Relaxed structures from a DFT study of interstitial H near the interface of amorphous SiO2 on amorphous InGaZnO4

They can include metastable forms and reference structures, such as a clean host or a free molecule. Learned potentials proposed many of the starting structures, and made any amorphous part.

A periodic cell (Ga40HIn40O300Si70Zn40, charge -1), relaxed in HSE06:
491
Lattice="11 11 0 -11 11 0 0 0 26.3236" pbc="T T T"
O -6.254 10.318 0.013
O 4.745 10.314 0.015
O -4.13 15.546 0.004
Si -1.701 10.079 0.085
Si 9.296 10.071 0.083
O -3.39 9.961 0.174
O 7.605 9.959 0.166
O 9.733 11.547 0.381
O -1.265 11.553 0.398
O -4.302 12.891 0.389
O 6.698 12.892 0.406
O 1.552 7.487 0.525
O -6.365 14.761 0.546
O 1.556 18.486 0.521
Zn 0.425 5.804 0.591
Zn 8.828 13.149 0.591
Zn -2.175 13.155 0.587
O 4.634 14.76 0.566
Zn 0.43 16.803 0.596
O 2.164 2.497 0.719
Ga -4.739 11.153 0.713
Ga 6.26 11.151 0.713
O 2.162 13.491 0.728
O -8.876 10.445 0.811
O 2.121 10.443 0.814
In -5.615 5.799 0.922
In 5.388 5.794 0.917
O -1.48 6.049 0.999
O -1.476 17.049 0.997
O 6.651 7.446 1.101
O -4.355 7.452 1.107
O -1.01 9.05 1.158
O -1.013 20.049 1.162
In -2.387 7.61 1.87
Ga 0.933 8.724 1.914
In -2.384 18.604 1.874
Ga 0.939 19.721 1.917
Zn 2.988 3.872 1.977
Zn 2.988 14.872 1.984
O -1.959 3.22 2.178
O 1.04 4.728 2.186
In -9.097 12.004 2.198
In 1.898 12.003 2.202
O -1.958 14.22 2.179
O 1.043 15.728 2.191
O -4.956 10.777 2.476
O 6.043 10.777 2.475
O 4.316 5.402 2.672
Zn 4.611 9.386 2.738
O 4.313 16.409 2.679
O -8.276 8.466 2.848
O 2.72 8.467 2.842
Zn -6.383 9.385 2.751
Ga -0.319 3.602 2.861
Ga -0.32 14.605 2.866
O -0.027 7.487 3.084
O 0.744 10.252 3.122
O -0.023 18.486 3.086
O 0.747 21.25 3.12
O -5.016 13.831 3.186
O 5.983 13.835 3.192
O 0.423 1.992 3.293
O 3.504 10.939 3.345
O 0.428 12.999 3.304
O -7.495 10.939 3.35
O -7.892 13.531 3.439
O 3.113 13.532 3.444
Zn -3.148 13.502 3.483
Zn 7.848 13.497 3.475
O -2.837 8.561 3.645
O 8.164 8.56 3.645
Zn 3.659 6.991 3.753
Ga -5.45 15.503 3.795
Ga 5.545 15.507 3.801
Zn 3.661 17.993 3.768
O -3.992 5.609 3.92
Zn 0.794 5.903 3.902
Zn -3.59 10.31 3.857
Zn 7.406 10.306 3.856
O -3.989 16.608 3.92
Zn 0.798 16.901 3.908
In -5.968 12.198 4.021
In 5.027 12.2 4.019
Ga -8.767 9.855 4.168
Ga 2.234 9.854 4.163
O -2.448 11.846 4.249
O 8.547 11.845 4.245
O -5.859 8.209 4.287
O 5.139 8.208 4.268
O -0.645 4.517 4.495
O -0.648 15.524 4.496
In -0.368 0.62 4.653
In -0.366 11.622 4.658
Zn 6.84 7.399 4.848
In -1.049 8.171 4.769
In -1.048 19.168 4.771
O 2.415 6.129 4.932
Zn -4.156 7.4 4.856
O 2.414 17.133 4.945
Ga -8.448 13.199 5.176
Ga 2.553 13.204 5.179
O -4.842 10.885 5.266
O 6.154 10.884 5.264
In -2.589 4.946 5.37
O -9.271 11.556 5.395
O 1.737 11.557 5.394
In -2.593 15.953 5.385
O -6.243 15.572 5.455
O 4.757 15.579 5.462
O -3.7 14.171 5.579
O 7.297 14.173 5.587
O -8.377 9.014 5.716
O 2.635 9.011 5.707
O -0.444 9.839 5.715
O -0.455 20.841 5.715
O -2.413 6.958 5.806
O -2.417 17.967 5.811
O -6.755 12.872 5.9
O 4.249 12.88 5.902
Zn -5.927 9.317 6.001
Zn 5.055 9.312 5.982
O 0.186 7.012 6.091
O 0.187 18.02 6.105
O -0.892 1.865 6.306
O 1.863 3.561 6.255
Zn -0.132 3.659 6.342
Ga 3.148 4.978 6.287
O -0.885 12.865 6.31
O 1.863 14.564 6.256
Zn -0.131 14.661 6.338
Ga 3.147 15.98 6.3
In -3.062 12.27 6.37
In 7.934 12.267 6.364
Ga 1.885 7.531 6.518
Ga 1.887 18.531 6.533
Ga -5.352 14.537 6.747
Ga 5.646 14.535 6.749
O -4.754 7.969 6.995
O 6.235 7.962 6.969
O -1.555 4.796 7.277
In -8.998 10.486 7.262
In 2 10.487 7.256
O -1.543 15.802 7.278
O 2.992 6.382 7.442
O -2.817 10.521 7.446
O 8.185 10.522 7.443
Ga -0.981 6.628 7.504
O 2.995 17.385 7.457
Ga -0.973 17.629 7.519
Zn -0.955 9.828 7.595
O -6.756 10.157 7.574
O 4.244 10.159 7.563
Ga 4.5 11.981 7.649
O 6.128 12.848 7.598
O -4.876 12.851 7.593
Zn -0.95 20.828 7.597
O -4.411 4.92 7.681
Ga -6.502 11.979 7.652
O -4.397 15.928 7.659
Ga -3.464 8.872 7.933
Ga 7.535 8.862 7.89
O -7.009 14.896 7.894
O 3.989 14.894 7.9
O -1.775 8.126 8.246
O 1.581 8.621 8.167
O -8.268 12.272 8.162
O 2.737 12.27 8.164
O 1.582 19.624 8.187
Zn -0.642 1.657 8.345
O -1.778 19.13 8.252
Ga 2.385 3.03 8.448
Zn -5.287 6.642 8.411
Zn 5.718 6.633 8.4
O 0.315 10.985 8.445
Zn -0.644 12.66 8.354
O -2.518 13.247 8.43
O 8.482 13.241 8.442
O -10.685 10.985 8.453
Ga 2.39 14.024 8.464
Ga -3.037 4.042 8.607
Ga -3.04 15.044 8.614
O 0.55 3.264 8.728
O 0.558 14.261 8.743
O 0.372 6.159 8.771
O 0.38 17.165 8.787
In 2.298 6.977 9.395
Ga -4.211 12.527 9.399
Ga 6.797 12.503 9.401
In 2.303 17.984 9.417
O 4.361 7.645 9.494
O -6.639 7.654 9.511
O 6.854 9.144 9.594
O -4.138 9.153 9.637
Ga -0.216 4.687 9.659
In -6.239 9.636 9.739
In 4.756 9.629 9.706
O -5.986 11.738 9.661
O 5.025 11.727 9.665
Ga -0.209 15.687 9.667
Zn -6.183 15.079 9.839
Zn 4.823 15.096 9.835
O -2.049 4.904 9.924
O -4.384 14.337 9.915
O 6.619 14.319 9.926
O -2.04 15.913 9.914
Zn 0.9 9.655 9.995
Zn 0.93 20.65 10.015
O -7.902 14.028 10.242
O 3.119 14.022 10.251
O -4.688 6.154 10.441
O -4.678 17.159 10.435
O 3.509 5.563 10.565
O 3.51 16.565 10.576
O -8.138 10.132 10.748
O 2.864 10.13 10.718
O 7.661 11.738 10.826
O -3.353 11.752 10.805
In 8.345 9.716 10.9
O -0.705 10.381 10.851
O 10.306 10.361 10.861
In -2.673 9.762 10.979
In -7.861 12.131 10.997
In 3.144 12.125 11.012
O 1.387 7.997 11.066
O 1.407 19.002 11.108
Ga -3.052 5.849 11.232
Ga -3.05 16.82 11.23
O 0.539 4.975 11.319
Ga -6.205 6.747 11.33
Ga 4.799 6.738 11.311
O 0.542 15.976 11.33
O -1.224 2.508 11.443
O -1.233 13.51 11.444
Zn 2.374 4.297 11.527
Zn 2.374 15.287 11.529
O -2 7.263 11.705
O -2.001 18.254 11.686
In 7.751 13.659 11.818
Ga -0.406 0.901 11.872
Ga -0.409 11.907 11.888
In -3.252 13.587 11.892
O 1.286 1.599 11.999
O 4.771 8.495 12.047
O 1.29 12.617 11.987
O -6.233 8.498 12.074
In 0.133 6.915 12.345
O -5.297 13.526 12.31
O 5.737 13.512 12.351
In 0.153 17.913 12.362
Zn -0.414 3.836 12.623
O -3.383 4.631 12.576
Zn -0.447 14.847 12.619
O -3.383 15.608 12.576
In 2.723 8.902 12.692
In -8.253 8.931 12.793
O 7.586 9.492 12.81
O -3.396 9.495 12.883
O 4.579 5.733 13.072
O -7.392 12.133 13.051
O 3.625 12.158 13.068
O 4.591 16.715 13.076
O 2.204 6.869 13.351
O -1.048 11.038 13.431
O 9.945 11.037 13.432
O 2.222 17.874 13.4
O 2.471 4.189 13.457
Ga -5.202 9.216 13.547
Ga 5.771 9.201 13.524
Si -5.878 12.557 13.505
Si 5.137 12.553 13.54
O 2.478 15.185 13.459
Zn -2.473 18.901 13.527
Zn -2.458 7.911 13.574
O 1.418 10.149 13.647
O -5.048 11.172 13.598
O -0.724 5.489 13.661
O -0.552 8.391 13.7
O 5.942 11.14 13.652
O -0.742 16.504 13.662
O -0.584 19.383 13.71
O -9.615 10.126 13.777
Zn 7.921 11.197 13.777
Si 3.127 5.643 13.889
In -5.032 15.242 13.885
In 5.988 15.239 13.904
Si 3.146 16.63 13.901
In 1.943 2.074 14.011
O -2.753 13.075 14.027
In 1.92 13.079 13.997
O 8.248 13.092 14.008
O -0.123 2.673 14.146
Si -0.093 9.887 14.12
Zn -3.105 11.119 14.122
O -0.125 13.696 14.142
Si -0.148 20.87 14.165
O -4.33 7.742 14.415
O 6.695 7.788 14.413
O 4.111 9.211 14.508
O -6.822 9.272 14.548
O -5.926 13.583 14.722
O 5.151 13.551 14.781
Si -1.511 2.538 14.978
Si -1.509 13.534 14.986
Si -1.223 5.446 15.195
Si -1.226 16.441 15.202
O -2.32 6.638 15.411
O -2.323 17.635 15.432
O -1.886 4.016 15.536
O -4.61 5.3 15.541
O 3.393 5.703 15.48
O -1.892 15.015 15.54
O -4.642 16.333 15.51
O 3.446 16.641 15.486
Si -3.969 6.733 15.64
Si -3.969 17.744 15.626
O -0.399 10.062 15.7
O -0.63 21.013 15.723
O -8.934 13.022 15.984
O 2.133 13.025 15.966
Si 4.078 9.705 16.065
Si -6.731 9.789 16.117
O -2.965 10.608 16.089
O 0.053 16.665 16.144
O -1.272 1.534 16.216
O 0.038 5.687 16.153
O -1.224 12.53 16.21
O -5.373 10.613 16.287
O 5.391 10.623 16.265
O 2.764 10.527 16.474
O -8.074 10.597 16.491
O 7.893 10.774 16.46
Si -1.432 10.959 16.58
Si 9.5 10.998 16.658
Si 3.572 5.166 17.004
O 6.675 7.412 17.05
O -6.658 14.784 17.028
Si 3.617 16.142 17.02
O -4.292 7.373 17.083
O -6.68 8.52 17.113
O 4.253 8.491 17.099
Si -8.515 12.017 17.143
Si 2.49 12.002 17.124
O 4.415 14.761 17.087
Si 6.513 11.2 17.244
Si -4.223 11.303 17.33
O -4.821 12.851 17.258
O 6.332 12.798 17.409
O 2.119 15.976 17.635
Si 0.588 16.483 17.641
O 2.088 5.018 17.651
Si 0.559 5.524 17.655
Si -5.69 7.523 17.892
Si 5.281 7.516 17.867
Si 4.974 13.533 17.939
Si -6.085 13.567 17.903
O 4.456 6.144 17.953
H -2.982 11.777 18.001
O 3.813 12.414 17.984
O 4.469 17.149 17.954
O -0.972 10.657 18.102
O -7.314 12.537 18.096
O 9.876 10.738 18.196
O -9.761 11.807 18.155
O 1.314 11.924 18.223
O 0.494 7 18.321
O 0.512 17.959 18.309
O -0.402 4.524 18.497
O -0.367 15.477 18.48
O -4.736 10.515 18.711
O 6.451 10.542 18.723
Si -0.077 0.657 19.032
Si -0.056 11.643 18.996
O -0.883 2.038 19.276
O 5.745 8.087 19.32
O -0.896 13 19.258
O -5.264 8.045 19.373
O -5.651 14.148 19.371
O 5.342 14.07 19.43
O 2.553 8.116 19.606
O 2.544 19.053 19.637
Si 1.12 7.371 19.745
Si -0.635 14.502 19.739
Si 1.096 18.341 19.748
Si -0.652 3.547 19.756
Si -5.194 9.597 19.905
Si 5.847 9.613 19.889
O 4.316 9.956 20.311
O -6.715 9.9 20.4
O -10.712 10.99 20.448
O 0.281 10.981 20.423
O 3.117 15.025 20.447
O 3.112 3.981 20.471
O 0.109 19.363 20.519
O 1.352 6.011 20.568
O 0.142 8.355 20.566
Si -6.296 14.849 20.645
O 1.268 16.986 20.598
O 0.642 3.508 20.708
O -1.903 4.055 20.674
O 0.664 14.456 20.693
Si 4.692 14.827 20.677
O -1.871 15.041 20.663
O 5.235 5.37 20.854
Si -7.717 8.759 20.899
Si 3.305 8.827 20.857
O 5.285 16.32 20.894
Si 1.768 4.561 21.105
Si 1.753 15.545 21.105
O 6.692 9.79 21.246
Si 0.595 9.71 21.34
O -4.316 9.784 21.251
Si 0.578 20.688 21.337
O 4.03 7.663 21.733
O 2.167 9.578 21.723
O -7.006 7.582 21.771
O -8.87 9.502 21.754
O -6.002 14.007 21.992
O 4.935 13.972 22.027
Si -5.997 6.369 22.087
Si 4.987 6.405 22.06
Si -2.171 14.94 22.245
Si -2.2 3.948 22.258
O -4.55 6.959 22.446
O 6.448 6.953 22.426
O -3.438 13.997 22.533
O 7.515 14.021 22.532
O 1.891 4.721 22.702
O -0.193 9.839 22.723
O 1.915 15.694 22.7
O -0.216 20.823 22.715
O -2.115 8.036 22.83
Si -4.273 10.359 22.77
Si 6.724 10.354 22.778
O -2.13 19.029 22.823
O -4.944 11.826 22.901
O 6.052 11.819 22.897
O -2.473 16.4 22.934
O -0.874 3.415 23.009
O -2.477 5.407 22.956
Si -4.882 13.423 22.984
Si 6.088 13.416 23.001
O -0.841 14.431 23.006
O -2.691 10.598 23.088
O 8.301 10.591 23.099
Si -3.152 6.87 23.2
Si -3.159 17.853 23.187
O 4.342 5.566 23.318
O 4.372 16.523 23.349
Si -1.589 9.473 23.397
Si 9.399 9.458 23.401
O 6.068 9.347 23.831
O -4.921 9.359 23.84
Si 2.903 5.057 23.895
Si 2.913 16.044 23.901
O -5.218 13.909 24.5
O 5.764 13.883 24.521
Si -0.457 3.454 24.575
Si -0.448 14.457 24.577
O 2.354 6.336 24.74
O 2.362 17.338 24.726
O 0.713 2.375 24.833
O 2.954 3.69 24.779
O -3.409 6.9 24.812
O 0.713 13.369 24.842
O 2.95 14.688 24.801
O -3.42 17.883 24.798
O -1.333 9.408 24.982
O -1.342 20.386 24.984
O -8.181 9.082 25.076
O 2.817 9.08 25.078
O -8.046 11.919 25.103
O 2.954 11.916 25.107
O -0.135 4.946 25.167
O -0.126 15.946 25.174
O -1.885 3.189 25.334
O -1.88 14.19 25.326
Si 2.228 2.368 25.424
Si 2.226 13.362 25.434
In -4.813 8.44 25.617
In 6.188 8.432 25.614
In -2.315 5.271 25.653
Si 2.746 7.573 25.711
In -2.31 16.27 25.652
Si 2.748 18.573 25.704
Si -7.854 10.479 25.88
Si 3.144 10.476 25.884
Si -5.061 14.215 26.076
Si 5.933 14.212 26.092
O -6.699 7.278 26.18
O 4.301 7.278 26.183
O -4.141 4.55 26.319
